Relaxed structures from a DFT study of HNEtMe adsorbed on amorphous Al2O3 with 7.2 OH per nm²

They can include metastable forms and reference structures, such as a clean host or a free molecule. Learned potentials proposed many of the starting structures, and made any amorphous part.

A slab (Al36C3H23NO61), relaxed in r2SCAN+rVV10 with the first 52 atoms held:
124
Lattice="10.3634 0 0 -0.0736 10.699 0 0 0 33" pbc="T T F"
H 0.559 4.656 5
H 9.607 0.713 5.199
H 5.632 10.403 5.731
O 0.467 5.129 5.829
O 9.748 10.666 5.761
H 9.216 6.821 6.071
O 5.081 10.394 6.52
H 5.85 3.325 6.611
H 1.074 0.032 6.696
O 8.667 6.339 6.703
O 9.895 2.857 6.856
O 7.309 9.059 6.923
O 7.394 1.112 7.008
O 5.21 2.731 7.013
O 2.407 3.369 7.13
Al 9.449 4.684 7.081
Al 1.776 5.05 7.104
O 2.843 6.349 7.106
Al 8.641 10.293 7.097
O 1.708 0.529 7.281
Al 1.059 2.227 7.485
Al 5.694 1.061 7.626
O 7.882 4.029 7.639
O 9.609 8.793 7.656
Al 5.698 9.097 7.78
Al 8.473 2.212 7.85
Al 8.071 7.673 7.858
O 3.776 9.044 8.201
Al 3.864 3.176 8.336
O 0.419 4.942 8.326
O 9.387 0.712 8.424
Al 3.141 7.388 8.432
O 4.031 1.361 8.509
O 6.329 7.542 8.528
Al 2.936 10.63 8.5
O 5.972 10.427 8.972
Al 6.879 4.149 9.114
O 0.801 2.328 9.245
O 5.134 4.168 9.174
Al 10.305 8.272 9.16
O 1.593 7.613 9.329
O 9.011 7.104 9.36
O 7.605 2.534 9.503
O 2.728 4.054 9.619
Al 0.226 0.58 9.739
O 4.096 6.629 9.674
Al 0.954 4.024 9.782
O 1.936 10.629 9.955
O 7.274 5.504 10.122
Al 5.875 6.843 10.183
O 9.971 9.604 10.252
Al 4.009 4.947 10.604
Al 5.898 10.121 10.642
Al 8.886 5.941 10.72
O 10.043 4.542 10.951
Al 8.032 1.821 11.084
Al 1.995 7.265 11.079
O 9.753 1.324 11.217
O 6.372 8.445 11.2
O 4.395 10.542 11.495
O 6.888 0.57 11.577
O 2.48 5.646 11.567
O 5.238 5.963 11.614
O 0.272 7.425 11.653
Al 2.56 10.395 11.684
O 4.524 3.547 11.751
Al 10.102 9.125 11.897
O 2.752 8.531 12.052
O 7.684 3.13 12.195
O 2.32 1.429 12.339
O 8.603 5.946 12.532
O 0.894 10.223 12.525
Al 0.413 1.201 12.714
Al 6.035 3.358 12.745
Al 3.51 2.592 12.841
Al 9.587 4.366 12.815
Al 7.069 8.473 12.881
Al 5.357 0.233 13.03
O 8.815 8.648 12.961
Al 2.259 5.346 13.308
Al 5.146 6.129 13.316
O 0.267 2.912 13.36
Al 9.955 7.013 13.425
O 5.11 1.918 13.511
O 0.538 5.485 13.525
H 1.199 3.261 13.653
O 2.63 3.734 13.808
O 6.619 9.98 13.778
O 9.441 0.889 13.946
O 6.014 4.69 13.906
O 3.5 6.555 13.871
O 6.477 7.147 13.852
Al 2.861 8.324 13.92
O 3.894 9.989 13.903
O 1.003 8.03 14.141
O 8.639 4.133 14.393
Al 7.594 5.639 14.404
Al 8.051 10.637 14.624
Al 9.171 2.495 14.852
O 8.945 6.82 14.942
H 3.902 10.071 14.871
H 0.811 8.381 15.018
H 8.69 7.679 15.337
O 7.596 1.548 15.353
H 6.695 1.877 15.376
O 3.046 8.596 15.682
O 8.477 9.438 15.817
H 5.158 6.565 16.183
O 10.056 2.466 16.332
H 6.428 4.621 16.307
N 6.972 5.482 16.34
H 2.878 7.868 16.28
H 0.546 2.893 16.39
H 8.979 9.744 16.574
H 6.559 7.519 16.668
H 8.912 4.798 16.77
C 6.061 6.558 16.793
C 8.088 5.263 17.309
H 8.419 6.25 17.635
H 5.781 6.425 17.84
H 7.422 3.385 18.128
C 7.68 4.388 18.478
H 6.834 4.798 19.033
H 8.515 4.277 19.17

A slab (Al36C3H23NO61), relaxed in r2SCAN+rVV10 with the first 52 atoms held:
124
Lattice="10.3634 0 0 -0.0736 10.699 0 0 0 33" pbc="T T F"
H 0.559 4.656 5
H 9.607 0.713 5.199
H 5.632 10.403 5.731
O 0.467 5.129 5.829
O 9.748 10.666 5.761
H 9.216 6.821 6.071
O 5.081 10.394 6.52
H 5.85 3.325 6.611
H 1.074 0.032 6.696
O 8.667 6.339 6.703
O 9.895 2.857 6.856
O 7.309 9.059 6.923
O 7.394 1.112 7.008
O 5.21 2.731 7.013
O 2.407 3.369 7.13
Al 9.449 4.684 7.081
Al 1.776 5.05 7.104
O 2.843 6.349 7.106
Al 8.641 10.293 7.097
O 1.708 0.529 7.281
Al 1.059 2.227 7.485
Al 5.694 1.061 7.626
O 7.882 4.029 7.639
O 9.609 8.793 7.656
Al 5.698 9.097 7.78
Al 8.473 2.212 7.85
Al 8.071 7.673 7.858
O 3.776 9.044 8.201
Al 3.864 3.176 8.336
O 0.419 4.942 8.326
O 9.387 0.712 8.424
Al 3.141 7.388 8.432
O 4.031 1.361 8.509
O 6.329 7.542 8.528
Al 2.936 10.63 8.5
O 5.972 10.427 8.972
Al 6.879 4.149 9.114
O 0.801 2.328 9.245
O 5.134 4.168 9.174
Al 10.305 8.272 9.16
O 1.593 7.613 9.329
O 9.011 7.104 9.36
O 7.605 2.534 9.503
O 2.728 4.054 9.619
Al 0.226 0.58 9.739
O 4.096 6.629 9.674
Al 0.954 4.024 9.782
O 1.936 10.629 9.955
O 7.274 5.504 10.122
Al 5.875 6.843 10.183
O 9.971 9.604 10.252
Al 4.009 4.947 10.604
Al 5.899 10.125 10.643
Al 8.886 5.939 10.718
O 10.042 4.541 10.951
Al 8.034 1.824 11.086
Al 1.996 7.266 11.079
O 9.755 1.325 11.218
O 6.373 8.446 11.19
O 4.396 10.54 11.498
O 6.89 0.574 11.577
O 2.478 5.645 11.566
O 5.236 5.964 11.613
O 0.274 7.427 11.657
Al 2.56 10.395 11.684
O 4.529 3.55 11.756
Al 10.103 9.127 11.898
O 2.754 8.53 12.054
O 7.69 3.131 12.204
O 2.317 1.432 12.335
O 8.605 5.95 12.53
O 0.896 10.223 12.525
Al 0.416 1.202 12.715
Al 3.507 2.593 12.839
Al 6.037 3.35 12.758
Al 9.581 4.369 12.818
Al 7.068 8.466 12.867
Al 5.351 0.231 13.034
O 8.814 8.655 12.963
Al 2.257 5.344 13.306
Al 5.144 6.125 13.314
O 0.259 2.913 13.363
Al 9.956 7.011 13.425
O 5.101 1.915 13.511
O 0.537 5.485 13.526
H 1.19 3.261 13.661
O 2.628 3.733 13.806
O 6.48 7.141 13.836
O 6.61 9.966 13.769
O 9.449 0.882 13.947
O 6.016 4.69 13.912
O 3.498 6.552 13.87
Al 2.862 8.322 13.921
O 3.881 9.994 13.906
O 1.004 8.03 14.145
O 8.64 4.144 14.407
Al 7.579 5.632 14.412
Al 8.052 10.622 14.6
Al 9.166 2.494 14.847
O 8.945 6.823 14.947
H 3.881 10.089 14.873
H 0.812 8.378 15.023
O 7.592 1.531 15.303
H 8.69 7.694 15.322
H 6.71 1.852 15.492
O 3.056 8.583 15.687
O 8.464 9.43 15.808
H 6.366 7.621 16.215
O 10.031 2.457 16.338
H 5.076 6.435 16.27
H 2.879 7.849 16.273
H 5.727 3.979 16.354
N 7.005 5.637 16.391
H 0.391 3.066 16.478
H 8.978 9.739 16.557
C 6.031 6.716 16.723
H 7.419 3.622 16.799
H 7.889 5.883 16.835
C 6.594 4.322 16.92
H 6.341 4.372 17.979
C 5.869 6.991 18.206
H 5.218 7.857 18.334
H 6.831 7.231 18.666
H 5.423 6.159 18.752

A slab (Al36C3H23NO61), relaxed in r2SCAN+rVV10 with the first 52 atoms held:
124
Lattice="10.3634 0 0 -0.0736 10.699 0 0 0 33" pbc="T T F"
H 0.559 4.656 5
H 9.607 0.713 5.199
H 5.632 10.403 5.731
O 0.467 5.129 5.829
O 9.748 10.666 5.761
H 9.216 6.821 6.071
O 5.081 10.394 6.52
H 5.85 3.325 6.611
H 1.074 0.032 6.696
O 8.667 6.339 6.703
O 9.895 2.857 6.856
O 7.309 9.059 6.923
O 7.394 1.112 7.008
O 5.21 2.731 7.013
O 2.407 3.369 7.13
Al 9.449 4.684 7.081
Al 1.776 5.05 7.104
O 2.843 6.349 7.106
Al 8.641 10.293 7.097
O 1.708 0.529 7.281
Al 1.059 2.227 7.485
Al 5.694 1.061 7.626
O 7.882 4.029 7.639
O 9.609 8.793 7.656
Al 5.698 9.097 7.78
Al 8.473 2.212 7.85
Al 8.071 7.673 7.858
O 3.776 9.044 8.201
Al 3.864 3.176 8.336
O 0.419 4.942 8.326
O 9.387 0.712 8.424
Al 3.141 7.388 8.432
O 4.031 1.361 8.509
O 6.329 7.542 8.528
Al 2.936 10.63 8.5
O 5.972 10.427 8.972
Al 6.879 4.149 9.114
O 0.801 2.328 9.245
O 5.134 4.168 9.174
Al 10.305 8.272 9.16
O 1.593 7.613 9.329
O 9.011 7.104 9.36
O 7.605 2.534 9.503
O 2.728 4.054 9.619
Al 0.226 0.58 9.739
O 4.096 6.629 9.674
Al 0.954 4.024 9.782
O 1.936 10.629 9.955
O 7.274 5.504 10.122
Al 5.875 6.843 10.183
O 9.971 9.604 10.252
Al 4.009 4.947 10.604
Al 5.9 10.123 10.644
Al 8.886 5.94 10.718
O 10.041 4.541 10.95
Al 8.035 1.823 11.085
Al 1.994 7.265 11.078
O 9.755 1.325 11.215
O 6.371 8.445 11.2
O 4.395 10.539 11.497
O 6.889 0.574 11.579
O 2.477 5.645 11.566
O 5.238 5.962 11.613
O 0.272 7.427 11.655
Al 2.56 10.394 11.685
O 4.528 3.548 11.753
Al 10.1 9.126 11.898
O 2.753 8.529 12.054
O 7.693 3.132 12.204
O 2.316 1.431 12.335
O 8.601 5.949 12.528
O 0.894 10.222 12.525
Al 0.414 1.202 12.712
Al 3.507 2.592 12.839
Al 6.038 3.349 12.751
Al 9.572 4.368 12.816
Al 7.066 8.464 12.881
Al 5.352 0.23 13.035
O 8.811 8.649 12.961
Al 2.253 5.343 13.305
Al 5.142 6.122 13.312
O 0.256 2.915 13.359
Al 9.95 7.011 13.421
O 5.104 1.914 13.509
O 0.532 5.484 13.527
H 1.187 3.263 13.656
O 2.626 3.733 13.805
O 6.614 9.971 13.778
O 9.439 0.888 13.935
O 6.012 4.684 13.91
O 3.497 6.548 13.87
O 6.468 7.142 13.857
Al 2.861 8.319 13.92
O 3.883 9.992 13.903
O 1.001 8.027 14.144
O 8.639 4.144 14.413
Al 7.583 5.637 14.435
Al 8.053 10.632 14.611
Al 9.175 2.495 14.844
O 8.934 6.823 14.94
H 3.884 10.081 14.871
H 0.807 8.382 15.019
O 7.6 1.542 15.329
H 8.694 7.686 15.337
H 6.709 1.866 15.466
O 3.062 8.581 15.682
O 8.506 9.449 15.811
H 5.982 5.018 16.168
O 10.072 2.43 16.316
H 5.647 7.304 16.273
H 2.899 7.847 16.273
H 0.46 3.007 16.444
N 6.829 5.552 16.353
H 9.04 9.773 16.539
H 9.58 5.413 16.821
H 7.743 3.751 16.922
C 6.397 6.852 16.921
H 7.24 7.536 16.976
C 7.6 4.745 17.346
C 8.948 5.332 17.704
H 5.981 6.71 17.922
H 6.981 4.64 18.246
H 8.857 6.318 18.163
H 9.433 4.667 18.42

A slab (Al36C3H23NO61), relaxed in r2SCAN+rVV10 with the first 52 atoms held:
124
Lattice="10.3634 0 0 -0.0736 10.699 0 0 0 33" pbc="T T F"
H 0.559 4.656 5
H 9.607 0.713 5.199
H 5.632 10.403 5.731
O 0.467 5.129 5.829
O 9.748 10.666 5.761
H 9.216 6.821 6.071
O 5.081 10.394 6.52
H 5.85 3.325 6.611
H 1.074 0.032 6.696
O 8.667 6.339 6.703
O 9.895 2.857 6.856
O 7.309 9.059 6.923
O 7.394 1.112 7.008
O 5.21 2.731 7.013
O 2.407 3.369 7.13
Al 9.449 4.684 7.081
Al 1.776 5.05 7.104
O 2.843 6.349 7.106
Al 8.641 10.293 7.097
O 1.708 0.529 7.281
Al 1.059 2.227 7.485
Al 5.694 1.061 7.626
O 7.882 4.029 7.639
O 9.609 8.793 7.656
Al 5.698 9.097 7.78
Al 8.473 2.212 7.85
Al 8.071 7.673 7.858
O 3.776 9.044 8.201
Al 3.864 3.176 8.336
O 0.419 4.942 8.326
O 9.387 0.712 8.424
Al 3.141 7.388 8.432
O 4.031 1.361 8.509
O 6.329 7.542 8.528
Al 2.936 10.63 8.5
O 5.972 10.427 8.972
Al 6.879 4.149 9.114
O 0.801 2.328 9.245
O 5.134 4.168 9.174
Al 10.305 8.272 9.16
O 1.593 7.613 9.329
O 9.011 7.104 9.36
O 7.605 2.534 9.503
O 2.728 4.054 9.619
Al 0.226 0.58 9.739
O 4.096 6.629 9.674
Al 0.954 4.024 9.782
O 1.936 10.629 9.955
O 7.274 5.504 10.122
Al 5.875 6.843 10.183
O 9.971 9.604 10.252
Al 4.009 4.947 10.604
Al 5.905 10.123 10.644
Al 8.888 5.943 10.718
O 10.039 4.542 10.95
Al 8.034 1.825 11.086
Al 1.986 7.263 11.078
O 9.757 1.332 11.207
O 6.378 8.441 11.193
O 4.401 10.532 11.502
O 6.897 0.569 11.583
O 2.474 5.644 11.564
O 5.234 5.97 11.617
O 0.261 7.422 11.649
Al 2.564 10.393 11.682
O 4.533 3.555 11.758
Al 10.105 9.123 11.9
O 2.743 8.528 12.054
O 7.689 3.133 12.204
O 2.319 1.435 12.325
O 8.597 5.957 12.527
O 0.898 10.227 12.52
Al 0.426 1.214 12.693
Al 3.509 2.594 12.835
Al 6.038 3.344 12.769
Al 9.567 4.372 12.816
Al 7.064 8.449 12.871
Al 5.36 0.226 13.042
O 8.809 8.666 12.975
Al 2.249 5.343 13.303
Al 5.131 6.123 13.318
O 0.26 2.922 13.354
Al 9.938 7.005 13.431
O 5.095 1.909 13.505
O 0.531 5.488 13.527
H 1.19 3.27 13.654
O 2.626 3.734 13.802
O 6.618 9.951 13.778
O 9.451 0.896 13.902
O 6.002 4.687 13.922
O 3.482 6.559 13.871
O 6.466 7.136 13.858
Al 2.838 8.326 13.923
O 3.886 9.983 13.906
O 0.969 8.042 14.137
O 8.63 4.137 14.406
Al 7.557 5.622 14.445
Al 8.101 10.589 14.56
Al 9.175 2.485 14.828
H 0.72 8.524 14.933
H 3.86 10.099 14.87
O 8.925 6.799 14.958
O 7.633 1.483 15.296
H 8.705 7.669 15.353
H 6.827 1.739 15.739
O 3.002 8.611 15.684
O 8.631 9.431 15.754
H 6.362 8.264 16.024
H 4.954 6.172 16.057
O 10.046 2.46 16.32
H 6.041 3.683 16.326
H 2.684 7.928 16.273
H 0.411 3.067 16.444
N 6.939 5.566 16.431
H 9.018 9.79 16.555
H 7.765 3.662 16.814
C 5.726 6.352 16.809
C 6.812 4.177 16.919
H 7.728 5.983 16.921
C 6.014 7.828 16.957
H 5.1 8.348 17.24
H 6.771 8.003 17.727
H 5.346 5.95 17.755
H 6.514 4.164 17.971

A slab (Al36C3H23NO61), relaxed in r2SCAN+rVV10 with the first 52 atoms held:
124
Lattice="10.3634 0 0 -0.0736 10.699 0 0 0 33" pbc="T T F"
H 0.559 4.656 5
H 9.607 0.713 5.199
H 5.632 10.403 5.731
O 0.467 5.129 5.829
O 9.748 10.666 5.761
H 9.216 6.821 6.071
O 5.081 10.394 6.52
H 5.85 3.325 6.611
H 1.074 0.032 6.696
O 8.667 6.339 6.703
O 9.895 2.857 6.856
O 7.309 9.059 6.923
O 7.394 1.112 7.008
O 5.21 2.731 7.013
O 2.407 3.369 7.13
Al 9.449 4.684 7.081
Al 1.776 5.05 7.104
O 2.843 6.349 7.106
Al 8.641 10.293 7.097
O 1.708 0.529 7.281
Al 1.059 2.227 7.485
Al 5.694 1.061 7.626
O 7.882 4.029 7.639
O 9.609 8.793 7.656
Al 5.698 9.097 7.78
Al 8.473 2.212 7.85
Al 8.071 7.673 7.858
O 3.776 9.044 8.201
Al 3.864 3.176 8.336
O 0.419 4.942 8.326
O 9.387 0.712 8.424
Al 3.141 7.388 8.432
O 4.031 1.361 8.509
O 6.329 7.542 8.528
Al 2.936 10.63 8.5
O 5.972 10.427 8.972
Al 6.879 4.149 9.114
O 0.801 2.328 9.245
O 5.134 4.168 9.174
Al 10.305 8.272 9.16
O 1.593 7.613 9.329
O 9.011 7.104 9.36
O 7.605 2.534 9.503
O 2.728 4.054 9.619
Al 0.226 0.58 9.739
O 4.096 6.629 9.674
Al 0.954 4.024 9.782
O 1.936 10.629 9.955
O 7.274 5.504 10.122
Al 5.875 6.843 10.183
O 9.971 9.604 10.252
Al 4.009 4.947 10.604
Al 5.886 10.121 10.641
Al 8.894 5.935 10.7
O 10.053 4.548 10.949
Al 8.015 1.817 11.087
Al 1.986 7.263 11.083
O 9.739 1.322 11.213
O 6.369 8.451 11.198
O 4.386 10.536 11.495
O 6.881 0.559 11.577
O 2.479 5.646 11.574
O 5.235 5.967 11.623
O 0.263 7.41 11.655
Al 2.552 10.396 11.692
O 4.513 3.561 11.751
Al 10.095 9.115 11.897
O 2.728 8.531 12.063
O 7.633 3.134 12.168
O 2.31 1.424 12.332
O 8.609 5.918 12.511
O 0.874 10.223 12.536
Al 0.387 1.2 12.721
Al 3.493 2.591 12.822
Al 6.011 3.341 12.756
Al 9.667 4.352 12.807
Al 7.063 8.515 12.882
Al 5.348 0.241 13.036
O 8.814 8.599 12.954
O 0.317 2.922 13.298
Al 2.268 5.351 13.318
Al 5.118 6.15 13.325
O 5.077 1.922 13.491
O 0.546 5.507 13.539
Al 9.95 7.031 13.458
H 1.228 3.242 13.645
O 2.67 3.749 13.82
O 6.485 7.144 13.805
O 6.618 10.003 13.791
O 9.403 0.929 13.946
O 6.029 4.711 13.918
O 3.483 6.577 13.885
Al 2.834 8.344 13.937
O 3.875 9.996 13.89
Al 7.636 5.626 14.085
O 0.964 8.046 14.172
O 8.642 4.126 14.34
Al 8.016 10.694 14.694
Al 9.12 2.499 14.909
O 8.844 6.729 14.944
H 3.861 10.114 14.855
H 0.747 8.501 14.995
H 8.563 7.58 15.34
O 7.618 1.561 15.442
H 5.268 3.292 15.74
O 3.004 8.647 15.687
H 3.455 1.564 15.829
O 8.504 9.405 15.764
H 6.82 1.968 15.947
O 10.183 2.552 16.263
H 2.856 7.93 16.302
H 0.351 3.334 16.405
H 4.643 0.419 16.505
N 5.697 2.93 16.589
H 7.229 4.366 16.605
H 8.857 9.645 16.622
C 3.936 1.217 16.747
C 6.421 4.015 17.25
H 3.16 0.793 17.383
C 4.651 2.357 17.443
H 5.775 4.862 17.513
H 3.93 3.13 17.746
H 6.881 3.633 18.163
H 5.136 1.998 18.355
